Relaxed surfaces of BrC8Sc6Ta3 (P-31m)

Miller indices refer to the conventional cell with roughly a = 5.7 Å, c = 8.2 Å. A slab's termination, or an adsorbate's site, needn't be the most stable one. Unless it was free, the lattice is the bulk crystal's, which may come from another functional.

A (2-1-12) slab (5 Br, 40 C, 30 Sc and 15 Ta atoms), relaxed in r2SCAN:
90
Lattice="9.8401 0 0 0 9.9538 0 0 0 24.6389" pbc="T T F"
Br 4.92 5.108 6.398
Sc 0 3.573 7.354
C 4.92 1.558 7.641
C 1.643 1.593 7.692
C 8.197 1.593 7.692
Sc 3.122 3.319 7.68
Sc 6.718 3.319 7.68
C 1.64 5.12 7.656
C 8.2 5.12 7.656
Sc 0 6.803 7.738
Sc 3.159 6.922 7.701
Sc 6.682 6.922 7.701
C 1.639 8.526 7.833
C 4.92 8.492 7.825
C 8.201 8.526 7.833
Ta 3.278 0.118 7.904
Ta 6.562 0.118 7.904
Ta 0 0.169 7.917
Sc 4.92 1.912 9.803
C 0 0.072 9.945
Br 0 3.48 9.903
C 3.305 3.519 9.924
C 6.535 3.519 9.924
Sc 1.793 5.27 9.917
Sc 8.047 5.27 9.917
C 3.303 0.045 9.968
C 6.537 0.045 9.968
C 3.304 6.898 10.036
C 6.536 6.898 10.036
Ta 1.626 8.4 10.031
Ta 4.92 8.398 10.012
Ta 8.214 8.4 10.031
Sc 1.81 1.714 10.074
Sc 8.03 1.714 10.074
Sc 4.92 5.129 10.118
C 0 6.904 10.07
Sc 0 0.206 12.161
C 1.643 1.847 12.319
Br 4.92 1.847 12.319
C 8.197 1.847 12.319
Sc 3.141 3.674 12.283
Sc 6.7 3.674 12.283
Ta 0 6.824 12.319
Ta 3.286 6.824 12.319
Ta 6.554 6.824 12.319
C 1.626 8.359 12.262
C 4.92 8.367 12.268
C 8.214 8.359 12.262
Sc 3.141 0.021 12.356
Sc 6.7 0.021 12.356
C 1.626 5.29 12.377
C 4.92 5.282 12.371
C 8.214 5.29 12.377
Sc 0 3.489 12.478
Sc 4.92 8.52 14.521
Sc 1.81 1.981 14.565
Sc 8.03 1.981 14.565
Ta 1.626 5.249 14.608
Ta 8.214 5.249 14.608
Ta 4.92 5.251 14.626
C 0 6.744 14.569
C 3.304 6.751 14.603
C 6.536 6.751 14.603
Br 0 0.215 14.736
C 3.305 0.176 14.715
C 6.535 0.176 14.715
C 0 3.623 14.693
C 3.303 3.65 14.671
C 6.537 3.65 14.671
Sc 1.793 8.379 14.722
Sc 8.047 8.379 14.722
Sc 4.92 1.783 14.836
Ta 0 3.526 16.722
Ta 3.278 3.576 16.735
Ta 6.562 3.576 16.735
C 1.639 5.123 16.805
C 8.201 5.123 16.805
C 4.92 5.157 16.814
C 1.643 2.102 16.947
C 8.197 2.102 16.947
Sc 3.159 6.727 16.938
Sc 6.682 6.727 16.938
Sc 0 6.846 16.9
Sc 3.122 0.376 16.958
Sc 6.718 0.376 16.958
C 4.92 2.137 16.998
C 1.64 8.528 16.983
C 8.2 8.528 16.983
Sc 0 0.121 17.285
Br 4.92 8.541 18.241

A (2-1-11) slab (4 Br, 32 C, 24 Sc and 12 Ta atoms), relaxed in r2SCAN with the first 27 atoms held:
72
Lattice="9.8401 0 0 4.9201 8.6528 0 0 0 25.3878" pbc="T T F"
C 3.297 4.389 10.991
C 6.543 4.389 10.991
C 9.84 4.399 10.963
Ta 4.92 2.928 11.475
Ta 8.2 2.928 11.475
Ta 11.48 2.928 11.475
C 3.297 1.466 11.959
C 6.543 1.466 11.959
C 9.84 1.457 11.987
Sc 6.715 8.509 12.317
Sc 12.965 8.509 12.317
Sc 9.84 8.421 12.571
Br 4.92 6.788 12.816
C 8.2 6.788 12.816
C 11.48 6.788 12.816
Sc 9.84 5.154 13.061
Sc 3.125 5.066 13.315
Sc 6.715 5.066 13.315
C 4.92 3.466 13.646
C 8.217 3.456 13.674
C 11.463 3.456 13.674
Ta 3.28 1.995 14.158
Ta 6.56 1.995 14.158
Ta 9.84 1.995 14.158
C 1.623 0.534 14.642
C 8.217 0.534 14.642
C 4.92 0.524 14.67
Br 4.92 8.556 6.68
C 9.21 8.605 7.227
C 10.47 8.605 7.227
Sc 9.84 6.396 7.538
Sc 6.609 6.839 7.946
Sc 13.071 6.839 7.946
C 4.92 5.313 8.35
C 8.192 5.257 8.329
C 11.488 5.257 8.329
Ta 9.84 3.827 9.032
Ta 3.305 3.905 9
Ta 6.535 3.905 9
C 1.633 2.451 9.321
C 4.92 2.47 9.316
C 8.207 2.451 9.321
Sc 3.165 0.89 9.541
Sc 6.675 0.89 9.541
Sc 9.84 0.716 9.705
Br 9.84 7.717 10.007
C 6.575 7.759 9.955
C 13.105 7.759 9.955
Sc 4.92 6.173 10.377
Sc 8.038 6.053 10.643
Sc 11.642 6.053 10.643
Sc 8.126 7.471 15.004
Sc 11.555 7.471 15.004
Sc 4.92 7.476 15.259
Sc 4.92 4.192 15.846
C 6.618 5.838 15.755
C 13.062 5.838 15.755
Sc 8.146 4.109 15.911
Sc 11.535 4.109 15.911
C 3.269 2.529 16.302
C 6.571 2.529 16.302
C 9.84 2.538 16.31
Ta 1.636 1.097 16.605
Ta 4.92 1.113 16.599
Ta 8.204 1.097 16.605
C 4.92 8.308 17.329
C 8.205 8.35 17.278
C 11.475 8.35 17.278
Sc 6.625 6.909 17.667
Sc 13.055 6.909 17.667
Sc 9.84 7.028 17.76
Br 9.84 5 19.305

A (10-11) slab (6 Br, 48 C, 36 Sc and 18 Ta atoms), relaxed in r2SCAN:
108
Lattice="9.9538 0 0 -3.2426 10.8899 0 0 0 27.5457" pbc="T T F"
Sc -1.343 6.208 7.63
Ta 3.243 0.645 7.731
Sc -0.026 0.684 7.687
Br 4.657 6.948 8.148
C 3.321 2.758 8.223
C 7.104 4.975 8.231
C 1.415 10.285 8.213
C 5.319 10.22 8.333
C -1.52 10.33 8.29
C 0.201 4.867 8.401
Sc 5.216 4.047 8.619
Br 6.618 1.813 8.695
Sc 3.325 9.209 8.782
Sc 8.496 3.576 9.036
Sc 6.876 8.925 9.016
Ta 1.494 3.465 9.08
Ta 0.102 8.917 9.192
C 3.231 1.837 9.43
C -1.424 7.423 9.523
C 0.123 1.953 9.582
C 1.588 7.502 9.62
Sc 8.471 0.364 10.305
Sc 6.951 5.898 10.274
Ta 0.214 6.021 10.257
Sc 4.979 0.417 10.367
Ta 1.691 0.501 10.404
Sc 3.352 5.982 10.386
C 5.111 4.55 10.775
C 1.715 4.453 10.893
C 3.48 9.918 10.914
C 0.033 9.888 11.006
C 8.5 4.477 11.097
C 6.881 9.913 11.089
Sc 3.498 2.951 11.358
Sc 1.879 8.386 11.574
Ta 0.049 2.981 11.802
Sc 6.727 3.069 11.758
Ta -1.542 8.453 11.842
Sc 5.132 8.53 11.836
C 1.645 1.487 12.313
C 5.128 1.541 12.303
C 3.507 6.973 12.332
C 8.513 1.578 12.393
C 0.023 6.943 12.363
C 6.914 7.014 12.369
Sc 5.287 5.62 12.929
Sc 6.889 0.176 12.965
Ta -1.485 5.497 13.004
Sc 1.669 5.625 13.034
Ta 0.117 0.029 13.08
Sc 3.297 0.197 13.06
C 0.076 3.949 13.701
Br 3.474 3.966 13.692
C -1.545 9.407 13.74
C 6.862 4.032 13.805
C 5.24 9.49 13.845
Br 1.842 9.473 13.854
Sc 5.262 2.352 14.486
Ta 8.441 2.519 14.466
Sc 3.647 7.813 14.512
Ta 6.801 7.942 14.541
Sc 1.669 2.372 14.581
Sc 0.029 7.818 14.617
C 0.046 0.971 15.152
C 3.431 1.008 15.243
C 6.914 1.062 15.233
C -1.598 6.424 15.177
C 1.809 6.465 15.214
C 5.293 6.496 15.183
Sc 0.184 4.909 15.71
Ta 6.858 4.985 15.704
Ta 5.267 10.457 15.744
Sc -1.411 10.369 15.788
Sc 3.437 5.052 15.972
Sc 1.818 10.487 16.188
C 6.77 8.961 16.448
C 8.389 3.525 16.456
C 5.283 3.55 16.54
C 1.836 3.52 16.632
C 3.601 8.985 16.653
C 0.205 8.888 16.771
Ta 6.867 2.047 17.142
Sc 3.579 2.131 17.178
Sc 0.088 2.184 17.241
Sc 1.964 7.456 17.159
Ta 5.102 7.417 17.288
Sc -1.635 7.54 17.271
C 3.728 5.937 17.925
C 8.435 0.595 17.963
C 6.74 6.015 18.023
C 5.328 0.711 18.116
Ta 5.214 4.522 18.354
Sc 8.394 4.513 18.53
Sc 6.774 9.862 18.51
Ta 3.822 9.973 18.466
Sc 1.991 4.23 18.764
Br 1.941 0.736 18.851
Sc 0.1 9.392 18.926
C 5.115 8.572 19.144
C -0.003 3.218 19.212
C 6.836 3.108 19.256
C 3.901 3.153 19.333
C -1.788 8.464 19.315
C 1.995 10.68 19.323
Br 0.659 6.491 19.398
Ta 5.316 1.903 19.814
Sc 8.585 1.864 19.859
Sc 6.659 7.23 19.916

A (2-1-13) slab (6 Br, 48 C, 36 Sc and 18 Ta atoms), relaxed in r2SCAN with the first 39 atoms held:
108
Lattice="9.8401 0 0 4.9201 11.8077 0 0 0 26.6975" pbc="T T F"
Br 4.92 7.708 11.382
C 8.2 7.708 11.382
C 11.48 7.708 11.382
Sc 6.715 9.468 11.72
Sc 12.965 9.468 11.72
Sc 9.84 9.274 11.907
C 8.217 11.065 12.133
C 11.463 11.065 12.133
C 4.92 11.043 12.153
Ta 1.64 0.779 12.366
Ta 4.92 0.779 12.366
Ta 8.2 0.779 12.366
C 3.297 2.3 12.598
C 6.543 2.3 12.598
C 9.84 2.322 12.578
Sc 4.92 4.091 12.825
Sc 1.795 3.897 13.011
Sc 8.045 3.897 13.011
C 3.28 5.657 13.349
C 6.56 5.657 13.349
Br 9.84 5.657 13.349
Sc 8.045 7.418 13.687
Sc 11.636 7.418 13.687
Sc 4.92 7.224 13.873
C 6.543 9.015 14.099
C 9.84 8.993 14.12
C 13.137 9.015 14.099
Ta 4.92 10.536 14.332
Ta 8.2 10.536 14.332
Ta 11.48 10.536 14.332
C 4.92 0.272 14.544
C 1.623 0.25 14.565
C 8.217 0.25 14.565
Sc 9.84 2.041 14.791
Sc 3.125 1.847 14.977
Sc 6.715 1.847 14.977
C 1.64 3.607 15.315
Br 4.92 3.607 15.315
C 8.2 3.607 15.315
Br 9.637 0.127 6.699
C 3.262 0.579 7.65
Sc 1.635 1.848 7.872
Sc 4.827 1.92 7.903
Sc 8.242 1.958 7.945
Br 9.908 9.848 8.213
C 6.565 3.35 8.263
C 3.254 3.414 8.304
C 9.812 3.379 8.295
Ta 4.918 4.919 8.714
Ta 8.216 4.884 8.698
Ta 11.484 4.857 8.695
C 9.819 6.307 8.728
C 3.284 6.334 8.781
C 6.54 6.33 8.781
Sc 4.92 8.236 8.86
Sc 8.043 8.01 9.129
Sc 11.642 7.997 9.141
C 6.539 9.689 9.451
C 13.092 9.73 9.475
Sc 8.079 11.484 9.65
Sc 4.906 11.294 9.808
Sc 11.594 11.399 9.87
C 4.943 1.268 10.134
C 8.192 1.258 10.098
C 1.608 1.286 10.163
Ta 6.529 2.742 10.431
Ta 3.251 2.762 10.452
Ta 9.852 2.782 10.472
C 11.459 4.342 10.692
C 4.923 4.385 10.666
C 8.224 4.358 10.697
Sc 9.841 6.208 10.921
Sc 3.117 5.967 11.133
Sc 6.722 5.962 11.128
Sc 6.724 5.347 15.557
Sc 3.118 5.354 15.57
Sc 9.841 5.117 15.781
C 4.919 6.935 16.034
C 8.226 6.97 16.008
C 11.457 6.961 16.011
Ta 6.582 8.547 16.23
Ta 9.829 8.54 16.225
Ta 13.156 8.574 16.256
C 8.229 10.025 16.531
C 4.903 10.052 16.565
C 11.488 10.057 16.597
Sc 4.923 0.019 16.817
Sc 13.011 11.717 16.83
Sc 6.693 11.637 17.084
C 3.316 1.633 17.255
C 6.58 1.56 17.256
Sc 1.799 3.31 17.567
Sc 8.034 3.318 17.551
Sc 4.915 3.075 17.838
C 3.292 5.001 17.927
C 6.558 4.986 17.911
C 9.859 5.033 17.978
Ta 4.934 6.403 17.984
Ta 8.187 6.441 18.001
Ta 11.476 6.436 18.006
C 6.582 7.895 18.389
C 9.886 7.993 18.45
C 13.108 8.002 18.443
Br 9.774 1.492 18.486
Sc 11.49 9.375 18.732
Sc 5.05 9.425 18.792
Sc 8.148 9.412 18.793
C 6.626 10.777 19.093
